Relaxed point defects in Fe6AlSi (P4/mmm)

Each is one defect in a periodic cell, named by the atoms that it adds and removes. Nearby atoms may have rearranged, and its site needn't be the most stable one. Unless it was free, the lattice is the bulk crystal's, which may come from another functional.

One interstitial H atom (Al4Fe24HSi4, net moment 58.2 μB), relaxed in r2SCAN with the lattice free:
33
Lattice="-0.0002 -0.0002 -10.7484 -4.4362 -4.4362 -16.1224 -3.9703 3.9709 16.1226" pbc="T T T"
Al -4.31 -4.294 -18.866
Fe -2.264 -2.248 -18.866
Fe -4.356 -2.313 -17.421
Si -2.234 -2.219 -16.183
Fe -4.375 -2.352 -14.922
Fe -2.377 -2.362 -13.492
H -1.19 -1.175 -13.491
Fe -4.375 -2.352 -12.062
Si -2.234 -2.218 -10.802
Fe -0.056 -0.041 -10.811
Fe -4.356 -2.313 -9.564
Fe -6.338 -0.389 -9.548
Fe -2.127 -0.133 -9.476
Al -4.254 -0.264 -8.118
Al -0.01 0.005 -8.118
Fe -2.127 -0.133 -6.76
Fe -6.338 -0.388 -6.688
Fe -4.174 -0.188 -5.431
Fe -0.056 -0.041 -5.425
Fe -6.299 -0.37 -4.19
Fe -2.111 -0.15 -4.071
Al -4.25 -0.268 -2.744
Fe -2.111 -0.15 -1.417
Fe -4.119 1.859 -1.386
Fe -6.299 -0.37 -1.298
Fe -4.174 -0.187 -0.057
Si -2.062 1.924 -0.057
Fe -4.136 1.876 1.303
Fe -2.001 1.991 2.63
Fe -4.136 1.876 3.957
Si -2.062 1.924 5.317
Fe -4.119 1.859 6.646
Fe -1.995 1.986 8.004
